Relaxed surfaces of Zr2Ni3 (Cmcm)

Miller indices refer to the conventional cell with roughly a = 14.1 Å, b = 4.6 Å, c = 4.6 Å. A slab's termination, or an adsorbate's site, needn't be the most stable one. Unless it was free, the lattice is the bulk crystal's, which may come from another functional.

A (001) slab (18 Ni and 12 Zr atoms), relaxed in r2SCAN:
30
Lattice="4.7348 0 0 -2.3674 7.0095 0 0 0 26.3043" pbc="T T F"
Zr 1.159 1.599 7.411
Zr -1.208 5.411 7.411
Ni 3.542 0 7.679
Ni 3.573 2.845 7.662
Ni 1.206 4.165 7.662
Ni 1.002 0 9.55
Ni 1.01 2.753 9.706
Ni -1.358 4.257 9.706
Zr 3.463 1.56 9.772
Zr 1.096 5.45 9.772
Zr 1.265 1.546 12.019
Ni -0.927 2.885 12.034
Ni 1.44 4.125 12.034
Zr -1.103 5.464 12.019
Ni 3.797 0 12.067
Ni 0.937 0 14.237
Zr 3.47 1.546 14.285
Ni 0.927 2.885 14.27
Ni 3.295 4.125 14.27
Zr 1.103 5.464 14.285
Zr 1.271 1.56 16.532
Zr -1.096 5.45 16.532
Ni 3.725 2.753 16.598
Ni 1.358 4.257 16.598
Ni 3.733 0 16.754
Ni 1.193 0 18.625
Ni 1.161 2.845 18.642
Ni -1.206 4.165 18.642
Zr 3.576 1.599 18.894
Zr 1.208 5.411 18.894

A (110) slab (18 Ni and 12 Zr atoms), relaxed in r2SCAN:
30
Lattice="4.5217 0 0 0 7.3985 0 0 0 27.5684" pbc="T T F"
Zr 1.13 3.253 7.682
Ni 3.391 1.847 7.819
Ni 3.391 4.671 8.448
Zr 1.13 6.372 8.501
Ni 1.13 1.423 9.348
Ni 3.391 0.074 9.449
Ni 1.13 4.227 10.027
Zr 3.391 2.62 10.081
Zr 3.391 5.507 10.963
Ni 1.13 6.817 11.002
Ni 3.391 0.452 12.043
Zr 1.13 1.776 12.12
Ni 3.391 3.131 12.932
Zr 1.13 4.723 13.016
Ni 1.13 7.219 13.735
Ni 3.391 5.887 13.834
Zr 3.391 0.983 14.553
Ni 1.13 2.576 14.637
Zr 3.391 3.93 15.449
Ni 1.13 5.255 15.526
Zr 1.13 0.2 16.605
Ni 3.391 6.289 16.566
Ni 3.391 1.48 17.542
Zr 1.13 3.086 17.488
Ni 1.13 5.633 18.12
Ni 3.391 4.284 18.221
Ni 1.13 1.036 19.121
Zr 3.391 6.733 19.067
Ni 1.13 3.86 19.749
Zr 3.391 2.454 19.887

A (100) slab (12 Ni and 8 Zr atoms), relaxed in r2SCAN with the first 8 atoms held:
20
Lattice="4.5217 0 0 0 4.7348 0 0 0 27.4668" pbc="T T F"
Ni 1.13 1.437 11.645
Ni 3.391 3.298 11.645
Zr 3.391 1.099 12.957
Zr 1.13 3.636 12.957
Ni 1.13 1.44 14.51
Ni 3.391 3.295 14.51
Zr 3.391 1.099 16.062
Zr 1.13 3.636 16.062
Ni 3.391 1.042 7.736
Ni 1.13 3.693 7.736
Zr 1.13 1.246 9.007
Zr 3.391 3.489 9.007
Ni 3.391 0.904 10.425
Ni 1.13 3.83 10.425
Ni 1.13 1.412 17.386
Ni 3.391 3.323 17.386
Ni 3.391 1.004 18.72
Ni 1.13 3.731 18.72
Zr 1.13 1.255 19.886
Zr 3.391 3.48 19.886
